Relaxed structures from a DFT study of Sr in place of Zr at the 180° domain wall on (010) in polar orthorhombic (Pca21) ZrO2

They can include metastable forms and reference structures, such as a clean host or a free molecule. Learned potentials proposed many of the starting structures, and made any amorphous part.

The defect with the wall at one place (O176SrZr87, charge -2), relaxed in r2SCAN+rVV10:
264
Lattice="5.0826 5.2714 0 -5.0826 5.2714 0 0.0003 -0.0006 55.8337" pbc="T T T"
O -1.303 1.561 0.066
O -3.846 6.328 0.071
O 1.237 6.328 0.071
O -1.303 6.833 0.066
Zr 0.012 2.645 1.258
Zr -2.52 5.256 1.259
Zr 2.563 5.256 1.259
Zr 0.012 7.916 1.258
O 1.292 1.643 2.529
O -1.262 3.673 2.528
O -3.804 4.242 2.528
O 1.278 4.242 2.528
O -1.248 6.272 2.525
O 3.835 6.271 2.525
O 1.292 6.915 2.529
O -1.262 8.945 2.528
Zr -2.536 2.663 3.813
Zr 2.546 2.663 3.813
Zr -5.068 5.267 3.814
Zr 0.015 5.267 3.814
O -1.207 1.587 4.986
O -3.75 6.354 4.992
O 1.333 6.354 4.992
O -1.207 6.858 4.986
O 1.388 3.763 5.131
O -1.152 4.179 5.135
O 3.931 4.179 5.135
O 1.388 9.034 5.131
Zr 0.112 2.546 6.293
Zr -2.424 5.402 6.294
Zr 2.658 5.402 6.294
Zr 0.112 7.817 6.293
O -0.688 0.772 7.307
O -0.688 6.044 7.307
O -3.229 7.184 7.305
O 1.854 7.184 7.305
O -0.755 3.434 7.884
O -3.297 4.524 7.884
O 1.786 4.524 7.884
O -0.755 8.705 7.884
Zr -2.486 2.805 8.972
Zr 2.597 2.804 8.972
Zr 0.056 5.154 8.975
Zr 0.056 10.426 8.975
O -1.178 1.472 9.952
O -3.72 6.491 9.953
O 1.362 6.491 9.953
O -1.178 6.743 9.952
O 1.337 3.869 10.303
O -1.204 4.094 10.304
O 3.878 4.094 10.304
O 1.337 9.14 10.303
Zr 0.078 2.508 11.348
Zr -2.463 5.459 11.347
Zr 2.62 5.458 11.347
Zr 0.078 7.779 11.348
O -0.631 0.729 12.311
O -0.631 6 12.311
O -3.171 7.24 12.311
O 1.911 7.239 12.311
O -0.656 3.383 12.999
O -3.198 4.588 12.999
O 1.885 4.588 12.999
O -0.656 8.654 12.999
Zr -2.473 2.825 14.047
Zr 2.609 2.825 14.047
Zr 0.069 5.149 14.049
Zr 0.069 10.42 14.048
O -1.173 1.461 14.991
O -3.715 6.516 14.991
O 1.368 6.515 14.992
O -1.173 6.732 14.991
O -3.748 3.888 15.368
O 1.335 3.888 15.368
O -1.207 4.089 15.368
O 3.876 4.089 15.367
Zr 0.077 2.512 16.412
Zr -2.464 5.469 16.411
Zr 2.619 5.468 16.411
Zr 0.076 7.783 16.412
O -0.629 0.736 17.36
O -0.631 6.008 17.363
O -3.17 7.247 17.36
O 1.911 7.245 17.363
O -0.654 3.393 18.047
O -3.197 4.595 18.048
O 1.885 4.593 18.049
O -0.655 8.664 18.046
Zr -2.467 2.826 19.112
Zr 2.616 2.826 19.112
Zr 0.077 5.163 19.114
Zr 0.075 10.436 19.114
O -1.161 1.486 20.05
O -3.7 6.51 20.058
O 1.384 6.504 20.067
O -1.156 6.756 20.062
O 1.332 3.875 20.413
O -1.211 4.117 20.407
O 3.869 4.114 20.4
O 1.33 9.145 20.408
Zr 0.064 2.538 21.496
Zr 2.612 5.446 21.497
Zr -2.468 5.46 21.495
Zr 0.069 7.806 21.494
O -0.698 0.787 22.442
O 1.828 1.939 22.477
O -0.709 6.069 22.49
O 1.827 7.194 22.491
O -3.263 4.553 23.05
O -0.753 8.723 23.042
O -0.737 3.465 23.06
O 1.808 4.571 23.081
Zr -2.444 2.776 24.175
Zr 2.648 2.769 24.184
Zr -4.994 5.205 24.166
Zr 0.091 5.198 24.197
O -1.021 1.589 25.122
O -3.592 6.377 25.208
O -1.058 6.835 25.216
O 1.461 6.403 25.305
O 1.206 8.987 25.315
O 1.25 3.721 25.373
O -1.28 4.208 25.447
O 3.79 4.24 25.378
Zr -0.019 2.662 26.686
Zr -2.557 5.319 26.663
Zr 2.532 5.253 26.674
Zr 0.039 7.9 26.707
O 3.68 6.552 27.707
O 1.335 1.615 27.818
O -3.647 4.034 27.763
O -1.328 8.914 27.831
O 1.271 4.245 27.87
O -1.269 6.336 27.87
O -1.144 3.743 28.024
O 1.175 6.8 28.052
Sr 0.007 0.046 29.184
Zr -2.497 2.642 29.155
Zr 0.003 5.294 29.215
Zr -2.52 7.888 29.232
O 1.188 3.768 30.33
O 3.683 3.996 30.478
O -1.287 4.161 30.459
O -1.305 6.707 30.459
O 1.323 8.921 30.464
O -1.432 1.523 30.612
O 1.14 6.347 30.662
O -3.784 6.581 30.779
Zr -0.073 7.964 31.638
Zr -0.069 2.728 31.657
Zr -2.643 5.121 31.672
Zr 2.466 5.113 31.661
O 0.689 9.78 32.732
O -1.813 3.353 32.797
O 0.741 4.474 32.759
O -1.807 8.595 32.8
O 0.653 1.882 33.437
O -1.83 5.975 33.359
O 3.231 5.958 33.381
O 0.697 7.135 33.382
Zr -0.062 5.38 34.343
Zr -0.071 0.11 34.352
Zr -2.619 7.724 34.356
Zr 2.482 7.717 34.35
O 1.217 3.809 35.435
O -1.32 4.033 35.437
O 3.756 4.032 35.443
O 1.216 9.076 35.418
O -3.919 6.427 35.809
O 1.161 6.43 35.791
O -1.376 6.667 35.781
O 3.705 6.666 35.793
Zr -0.069 2.749 36.726
Zr -2.609 5.08 36.729
Zr 2.469 5.083 36.732
Zr -0.07 8.021 36.721
O -1.887 3.309 37.792
O 0.655 4.515 37.798
O -1.886 8.581 37.794
O 0.656 9.784 37.794
O 0.623 1.903 38.49
O -1.915 5.929 38.487
O 3.167 5.928 38.491
O 0.627 7.173 38.484
Zr -0.074 0.125 39.428
Zr -0.075 5.398 39.43
Zr -2.619 7.71 39.43
Zr 2.465 7.709 39.43
O 1.209 3.821 40.476
O -1.333 4.016 40.474
O 3.75 4.016 40.475
O 1.209 9.092 40.475
O -3.91 6.449 40.857
O 1.173 6.45 40.856
O -1.368 6.661 40.856
O 3.715 6.66 40.857
Zr -0.069 2.76 41.791
Zr -2.609 5.081 41.793
Zr 2.474 5.081 41.792
Zr -0.069 8.032 41.792
O -1.897 3.313 42.838
O 3.186 3.313 42.838
O 0.643 4.532 42.838
O 0.644 9.803 42.838
O 0.623 1.913 43.541
O -1.919 5.933 43.541
O 3.163 5.933 43.542
O 0.623 7.185 43.541
Zr -0.072 0.134 44.495
Zr -0.072 5.405 44.494
Zr -2.614 7.715 44.496
Zr 2.469 7.715 44.496
O 1.209 3.829 45.522
O -1.333 4.023 45.522
O 3.75 4.023 45.522
O 1.209 9.1 45.522
O -3.899 6.458 45.904
O 1.184 6.458 45.904
O -1.357 6.667 45.903
O 3.726 6.666 45.904
Zr -0.062 2.767 46.855
Zr -2.602 5.088 46.856
Zr 2.48 5.088 46.856
Zr -0.062 8.039 46.855
O -1.883 3.323 47.89
O 3.2 3.323 47.89
O 0.657 4.536 47.89
O 0.657 9.807 47.89
O 0.64 1.914 48.582
O -1.902 5.946 48.582
O 3.181 5.946 48.582
O 0.64 7.186 48.582
Zr -0.066 0.136 49.556
Zr -0.066 5.407 49.556
Zr -2.608 7.727 49.557
Zr 2.474 7.727 49.557
O 1.212 3.821 50.586
O -1.33 4.045 50.587
O 3.753 4.045 50.587
O 1.212 9.093 50.586
O -1.345 1.422 50.939
O -3.887 6.445 50.939
O 1.195 6.445 50.939
O -1.345 6.693 50.938
Zr -0.044 2.76 51.929
Zr -2.584 5.11 51.931
Zr 2.499 5.11 51.931
Zr -0.044 8.032 51.929
O -1.781 3.385 53.003
O -4.323 4.487 53.003
O 0.759 4.487 53.003
O -1.781 8.657 53.003
O 0.708 1.872 53.586
O -1.835 6.001 53.588
O 3.248 6.001 53.588
O 0.708 7.144 53.586
Zr -0.091 0.098 54.612
Zr -0.091 5.369 54.612
Zr -2.638 7.783 54.611
Zr 2.445 7.783 54.611
O 1.161 3.734 55.752
O -1.379 4.153 55.757
O 3.703 4.153 55.757
O 1.161 9.005 55.752

The defect with the wall at one place (O176SrZr87, charge -2), relaxed in r2SCAN+rVV10:
264
Lattice="5.0826 5.2714 0 -5.0826 5.2714 0 0.0003 -0.0006 55.8337" pbc="T T T"
O -1.359 1.569 0.083
O -3.901 6.34 0.083
O 1.182 6.34 0.083
O -1.359 6.841 0.083
Zr -0.044 2.655 1.262
Zr -2.584 5.255 1.262
Zr 2.498 5.255 1.262
Zr -0.044 7.926 1.262
O 1.211 1.642 2.545
O -1.322 3.668 2.544
O -3.864 4.242 2.544
O 1.219 4.242 2.544
O -1.33 6.269 2.545
O 3.752 6.269 2.545
O 1.211 6.913 2.545
O -1.322 8.94 2.544
Zr 2.476 2.654 3.818
Zr -0.065 5.258 3.818
Zr 5.018 5.258 3.818
Zr 2.476 7.925 3.818
O -1.292 1.571 5.004
O -3.833 6.341 5.004
O 1.25 6.341 5.004
O -1.292 6.843 5.004
O 1.319 3.747 5.149
O -1.222 4.166 5.149
O 3.86 4.166 5.149
O 1.319 9.018 5.149
Zr 0.032 2.53 6.298
Zr -2.509 5.383 6.298
Zr 2.574 5.383 6.298
Zr 0.032 7.801 6.298
O 1.769 1.89 7.319
O -0.772 6.023 7.319
O 4.31 6.023 7.319
O 1.769 7.162 7.319
O -0.837 3.408 7.9
O -3.378 4.506 7.9
O 1.704 4.506 7.9
O -0.837 8.679 7.9
Zr -2.576 2.783 8.979
Zr 2.507 2.783 8.979
Zr -0.034 5.13 8.979
Zr -0.034 10.402 8.979
O -1.276 1.444 9.965
O -3.817 6.469 9.965
O 1.265 6.469 9.965
O -1.276 6.716 9.965
O 1.247 3.845 10.318
O -1.295 4.069 10.318
O 3.788 4.069 10.318
O 1.247 9.117 10.318
Zr -0.019 2.482 11.351
Zr -2.561 5.432 11.351
Zr 2.522 5.432 11.351
Zr -0.019 7.754 11.351
O 1.813 1.941 12.32
O -0.728 5.973 12.32
O 4.355 5.973 12.32
O 1.813 7.212 12.32
O -0.754 3.35 13.013
O -3.295 4.564 13.013
O 1.788 4.564 13.013
O -0.754 8.621 13.014
Zr -2.581 2.798 14.051
Zr 2.502 2.798 14.051
Zr -0.04 5.117 14.051
Zr -0.04 10.388 14.051
O -1.288 1.425 14.997
O -3.83 6.49 14.997
O 1.253 6.49 14.998
O -1.288 6.696 14.998
O 1.227 3.861 15.381
O -1.315 4.054 15.381
O 3.768 4.054 15.382
O 1.227 9.132 15.382
Zr -0.037 2.477 16.41
Zr -2.578 5.438 16.41
Zr 2.505 5.438 16.41
Zr -0.037 7.749 16.41
O 1.811 1.95 17.356
O -0.732 5.967 17.359
O 4.353 5.965 17.356
O 1.811 7.221 17.358
O -0.762 3.347 18.064
O -3.304 4.569 18.066
O 1.781 4.568 18.065
O -0.759 8.617 18.067
Zr -2.6 2.803 19.113
Zr 2.484 2.799 19.113
Zr -0.057 5.116 19.113
Zr -0.057 10.389 19.114
O -1.304 1.425 20.031
O -3.841 6.494 20.036
O 1.239 6.493 20.038
O -1.303 6.694 20.044
O 1.203 3.865 20.428
O 3.743 4.048 20.426
O -1.34 4.055 20.426
O 1.204 9.14 20.434
Zr -0.057 2.474 21.469
Zr -2.597 5.442 21.474
Zr 2.491 5.441 21.47
Zr -0.056 7.747 21.469
O 1.797 1.959 22.396
O 4.361 5.948 22.37
O -0.747 5.97 22.412
O 1.802 7.23 22.39
O -0.792 3.366 23.098
O -3.321 4.59 23.134
O 1.755 4.574 23.115
O -0.771 8.618 23.117
Zr -2.643 2.812 24.166
Zr 2.463 2.798 24.173
Zr -0.084 5.103 24.178
Zr -0.095 10.399 24.183
O -1.353 1.415 24.95
O 1.201 1.25 25.112
O 1.196 6.516 25.084
O -1.347 6.667 25.099
O 1.184 3.862 25.479
O -1.354 4.003 25.5
O 3.706 4.029 25.46
O 1.178 9.162 25.526
Zr -0.086 2.446 26.513
Zr -2.591 5.428 26.536
Zr 2.437 5.449 26.509
Zr -0.083 7.739 26.536
O 4.214 6.002 27.234
O -0.687 5.876 27.403
O 1.731 7.193 27.541
O 1.703 1.829 27.586
O -0.876 8.479 28.149
O -2.976 4.486 28.213
O 1.802 4.548 28.202
O -0.634 3.208 28.309
Zr -0.036 5.118 29.196
Sr 0.023 10.515 29.187
Zr -2.532 2.772 29.266
Zr 2.498 2.796 29.266
O -1.218 6.675 30.233
O 1.275 6.452 30.279
O -1.327 1.559 30.543
O 1.177 3.881 30.543
O -1.283 4.151 30.585
O -3.686 6.632 30.552
O 3.674 3.983 30.719
O 1.318 9.004 30.678
Zr 2.493 5.409 31.625
Zr -0.077 7.799 31.586
Zr 0.018 2.601 31.702
Zr -2.571 5.341 31.661
O -1.21 6.282 32.922
O 1.316 6.897 32.936
O 1.273 1.63 33.112
O 1.549 4.295 33.092
O 3.824 6.244 33.054
O -0.991 3.587 33.165
O -3.458 4.364 33.213
O -0.877 8.807 33.22
Zr -2.477 2.63 34.226
Zr 0.087 5.242 34.214
Zr -4.978 5.263 34.249
Zr -2.422 7.949 34.231
O 1.339 3.693 35.511
O -1.193 4.231 35.54
O 3.872 4.239 35.559
O 1.142 6.355 35.624
O -1.401 6.813 35.644
O 1.337 8.938 35.559
O -1.421 1.571 35.698
O -3.969 6.345 35.753
Zr -0.038 2.737 36.728
Zr -2.588 5.154 36.739
Zr 2.487 5.186 36.733
Zr -0.062 8.007 36.734
O 0.785 4.507 37.842
O -1.744 3.402 37.863
O -4.291 4.488 37.876
O -1.766 8.668 37.85
O 0.749 1.886 38.446
O -1.775 6.033 38.417
O 3.301 6.022 38.432
O 0.773 7.135 38.403
Zr -0.03 0.139 39.419
Zr -0.032 5.404 39.411
Zr -2.576 7.768 39.417
Zr 2.51 7.768 39.413
O 1.241 3.831 40.5
O -1.299 4.077 40.503
O 3.782 4.075 40.502
O 1.243 9.095 40.508
O 1.187 6.461 40.839
O -1.35 6.711 40.843
O -1.354 1.444 40.852
O -3.891 6.463 40.855
Zr -0.047 2.785 41.799
Zr -2.588 5.118 41.801
Zr 2.493 5.122 41.797
Zr -0.05 8.054 41.799
O -1.86 3.351 42.864
O 3.218 3.35 42.859
O 0.679 4.555 42.86
O 0.679 9.824 42.863
O 0.649 1.935 43.548
O -1.89 5.972 43.546
O 3.191 5.97 43.547
O 0.652 7.204 43.544
Zr -0.061 0.158 44.499
Zr -0.06 5.429 44.499
Zr -2.602 7.748 44.499
Zr 2.481 7.747 44.499
O 1.218 3.852 45.54
O -1.323 4.054 45.541
O 3.759 4.053 45.54
O 1.218 9.122 45.541
O -1.355 1.424 45.917
O -3.896 6.481 45.917
O 1.186 6.481 45.917
O -1.355 6.696 45.916
Zr -0.06 2.792 46.863
Zr -2.601 5.114 46.863
Zr 2.482 5.114 46.863
Zr -0.06 8.063 46.862
O -1.882 3.349 47.909
O 3.201 3.348 47.908
O 0.66 4.557 47.909
O 0.659 9.829 47.909
O 0.63 1.936 48.597
O -1.911 5.97 48.597
O 3.172 5.97 48.597
O 0.631 7.207 48.597
Zr -0.081 0.156 49.562
Zr -0.081 5.427 49.562
Zr -2.623 7.75 49.562
Zr 2.46 7.75 49.562
O 1.196 3.841 50.603
O -1.345 4.066 50.603
O 3.737 4.066 50.603
O 1.196 9.112 50.603
O -1.369 1.443 50.955
O -3.91 6.464 50.955
O 1.172 6.464 50.955
O -1.369 6.714 50.955
Zr -0.067 2.779 51.936
Zr -2.608 5.127 51.936
Zr 2.475 5.127 51.936
Zr -0.067 8.051 51.936
O -1.801 3.407 53.024
O 3.282 3.407 53.024
O 0.741 4.5 53.024
O 0.741 9.771 53.024
O 0.669 1.886 53.601
O -1.873 6.02 53.601
O 3.21 6.02 53.601
O 0.669 7.158 53.601
Zr 2.404 2.527 54.616
Zr -0.137 5.38 54.616
Zr 4.946 5.38 54.616
Zr 2.404 7.799 54.616
O 1.124 3.745 55.774
O -1.417 4.163 55.774
O 3.665 4.163 55.774
O 1.124 9.016 55.774

The defect with the wall at one place (O176SrZr87, charge -2), relaxed in r2SCAN+rVV10:
264
Lattice="5.0826 5.2714 0 -5.0826 5.2714 0 0.0003 -0.0006 55.8337" pbc="T T T"
O -1.35 1.571 0.081
O -3.891 6.342 0.081
O 1.191 6.342 0.081
O -1.35 6.843 0.081
Zr -0.034 2.658 1.255
Zr -2.575 5.255 1.255
Zr 2.507 5.255 1.255
Zr -0.034 7.93 1.255
O 1.213 1.643 2.545
O -1.311 3.669 2.543
O -3.853 4.244 2.543
O 1.23 4.244 2.543
O -1.328 6.271 2.545
O 3.754 6.271 2.545
O 1.213 6.915 2.545
O -1.311 8.941 2.543
Zr 2.483 2.654 3.811
Zr -0.059 5.259 3.811
Zr 5.024 5.259 3.811
Zr 2.483 7.926 3.811
O -1.289 1.572 5.003
O -3.83 6.342 5.003
O 1.253 6.342 5.003
O -1.289 6.844 5.003
O 1.329 3.747 5.148
O -1.213 4.168 5.149
O 3.87 4.168 5.148
O 1.329 9.018 5.148
Zr 0.037 2.531 6.292
Zr -2.504 5.383 6.292
Zr 2.579 5.383 6.292
Zr 0.037 7.802 6.292
O 1.773 1.891 7.317
O -0.768 6.024 7.317
O 4.314 6.024 7.317
O 1.773 7.162 7.317
O -0.83 3.406 7.899
O -3.371 4.508 7.899
O 1.712 4.508 7.899
O -0.83 8.678 7.899
Zr -2.571 2.784 8.973
Zr 2.511 2.784 8.973
Zr -0.03 5.131 8.973
Zr -0.03 10.402 8.973
O -1.274 1.444 9.964
O -3.815 6.47 9.964
O 1.267 6.47 9.964
O -1.274 6.716 9.964
O 1.252 3.845 10.317
O -1.29 4.069 10.317
O 3.793 4.069 10.317
O 1.252 9.116 10.317
Zr -0.017 2.483 11.346
Zr -2.558 5.431 11.346
Zr 2.525 5.431 11.346
Zr -0.017 7.754 11.346
O 1.814 1.94 12.32
O -0.727 5.974 12.32
O 4.356 5.974 12.32
O 1.814 7.211 12.32
O -0.752 3.349 13.012
O -3.293 4.565 13.012
O 1.79 4.565 13.012
O -0.751 8.62 13.012
Zr -2.58 2.798 14.046
Zr 2.503 2.798 14.046
Zr -0.038 5.116 14.046
Zr -0.039 10.387 14.046
O -1.289 1.424 14.997
O -3.83 6.49 14.996
O 1.252 6.49 14.998
O -1.289 6.696 14.998
O 1.228 3.86 15.38
O -1.313 4.055 15.38
O 3.77 4.054 15.381
O 1.228 9.131 15.381
Zr -0.037 2.477 16.405
Zr -2.579 5.438 16.405
Zr 2.505 5.437 16.405
Zr -0.037 7.748 16.405
O 1.809 1.948 17.355
O -0.735 5.967 17.358
O 4.351 5.965 17.356
O 1.808 7.219 17.357
O -0.763 3.345 18.063
O -3.305 4.569 18.065
O 1.78 4.568 18.064
O -0.76 8.615 18.066
Zr -2.602 2.802 19.108
Zr 2.482 2.798 19.108
Zr -0.059 5.115 19.108
Zr -0.06 10.387 19.109
O -1.308 1.423 20.031
O -3.845 6.493 20.034
O 1.234 6.493 20.038
O -1.307 6.691 20.043
O 1.201 3.865 20.427
O 3.741 4.047 20.426
O -1.341 4.054 20.426
O 1.202 9.139 20.434
Zr -0.061 2.473 21.463
Zr -2.601 5.441 21.469
Zr 2.487 5.44 21.464
Zr -0.06 7.746 21.464
O 1.794 1.958 22.393
O 4.358 5.945 22.368
O -0.751 5.969 22.411
O 1.798 7.228 22.389
O -0.794 3.362 23.098
O -3.323 4.591 23.135
O 1.753 4.574 23.114
O -0.773 8.614 23.119
Zr -2.651 2.813 24.162
Zr 2.456 2.798 24.168
Zr -0.089 5.1 24.172
Zr -0.102 10.397 24.179
O 3.718 6.682 24.944
O 1.193 1.252 25.104
O 1.187 6.518 25.078
O -1.356 6.661 25.097
O 1.179 3.864 25.479
O -1.36 3.999 25.498
O 3.699 4.022 25.461
O 1.173 9.166 25.532
Zr -0.094 2.442 26.503
Zr -2.593 5.43 26.528
Zr 2.429 5.45 26.502
Zr -0.09 7.734 26.526
O 4.219 5.989 27.214
O -0.673 5.864 27.393
O 1.744 7.208 27.52
O 1.708 1.839 27.565
O -2.955 4.509 28.228
O 1.803 4.558 28.215
O -0.877 8.456 28.153
O -0.63 3.196 28.314
Zr -0.059 5.1 29.196
Sr 0 10.488 29.169
Zr -2.552 2.777 29.258
Zr 2.478 2.799 29.258
O -1.259 6.644 30.214
O 1.239 6.466 30.251
O -1.358 1.532 30.489
O -3.726 6.638 30.494
O 1.178 3.897 30.578
O -1.284 4.115 30.614
O 3.674 3.949 30.733
O 1.314 9.026 30.689
Zr -2.581 5.377 31.623
Zr 2.485 5.411 31.598
Zr -0.074 7.773 31.561
Zr -0.015 2.555 31.667
O -1.113 6.228 32.851
O 1.409 6.932 32.87
O 1.38 1.653 33.022
O 3.939 6.208 32.952
O -0.85 3.536 33.24
O 1.686 4.347 33.173
O -3.335 4.386 33.251
O -0.769 8.77 33.254
Zr -2.436 2.631 34.209
Zr -4.929 5.248 34.222
Zr 0.127 5.238 34.207
Zr -2.385 7.956 34.219
O 1.359 6.314 35.512
O -1.186 6.847 35.528
O -1.205 1.604 35.572
O 1.485 3.652 35.605
O -1.037 4.269 35.637
O 4.017 4.262 35.627
O -3.756 6.304 35.625
O 1.486 8.901 35.633
Zr 0.114 2.642 36.746
Zr 2.645 5.277 36.744
Zr 0.089 7.913 36.744
Zr -2.431 5.245 36.756
O -1.143 3.635 38.101
O -3.68 4.268 38.109
O 1.398 4.271 38.085
O -1.281 6.301 38.141
O 1.262 6.882 38.126
O -1.138 8.911 38.098
O 1.242 1.625 38.191
O 3.792 6.289 38.162
Zr -2.463 2.627 39.297
Zr -4.996 5.284 39.305
Zr 0.082 5.272 39.292
Zr -2.454 7.908 39.303
O 1.323 3.702 40.56
O -1.217 4.211 40.562
O 3.865 4.214 40.566
O 1.324 8.969 40.568
O 1.13 6.359 40.739
O -1.416 1.555 40.76
O -3.96 6.356 40.778
O -1.413 6.822 40.754
Zr -0.042 2.745 41.793
Zr -2.584 5.161 41.796
Zr 2.495 5.169 41.792
Zr -0.046 8.018 41.794
O -1.767 3.399 42.897
O -4.309 4.508 42.9
O 0.771 4.514 42.891
O -1.772 8.67 42.894
O 0.751 1.891 43.49
O -1.786 6.025 43.484
O 3.296 6.022 43.484
O 0.758 7.155 43.478
Zr -0.025 0.143 44.478
Zr -0.025 5.413 44.476
Zr -2.567 7.769 44.477
Zr 2.517 7.768 44.477
O 1.245 3.836 45.547
O -1.296 4.077 45.547
O 3.786 4.076 45.547
O 1.246 9.105 45.548
O -1.337 1.443 45.895
O -3.877 6.469 45.897
O 1.205 6.468 45.893
O -1.336 6.714 45.894
Zr -0.038 2.788 46.856
Zr -2.579 5.123 46.857
Zr 2.503 5.124 46.856
Zr -0.038 8.059 46.856
O -1.846 3.357 47.913
O 3.236 3.357 47.912
O -4.388 4.554 47.913
O 0.695 4.554 47.912
O 0.665 1.932 48.586
O -1.876 5.98 48.586
O 3.206 5.98 48.586
O 0.666 7.203 48.585
Zr -0.058 0.156 49.554
Zr -0.058 5.427 49.554
Zr -2.6 7.756 49.554
Zr 2.483 7.756 49.554
O 1.218 3.84 50.603
O -1.323 4.072 50.603
O 3.76 4.072 50.603
O 1.219 9.111 50.603
O -1.35 1.448 50.95
O -3.892 6.464 50.95
O 1.191 6.464 50.95
O -1.35 6.719 50.95
Zr -0.047 2.781 51.93
Zr -2.589 5.131 51.93
Zr 2.494 5.131 51.93
Zr -0.047 8.053 51.93
O -1.777 3.413 53.025
O -4.318 4.498 53.025
O 0.764 4.498 53.025
O -1.777 8.685 53.025
O 0.686 1.886 53.597
O -1.855 6.025 53.597
O 3.228 6.025 53.597
O 0.687 7.158 53.597
Zr 2.418 2.53 54.609
Zr -0.123 5.381 54.609
Zr 4.96 5.381 54.609
Zr 2.418 7.802 54.609
O 1.14 3.747 55.773
O -1.401 4.165 55.774
O 3.682 4.165 55.774
O 1.14 9.018 55.773
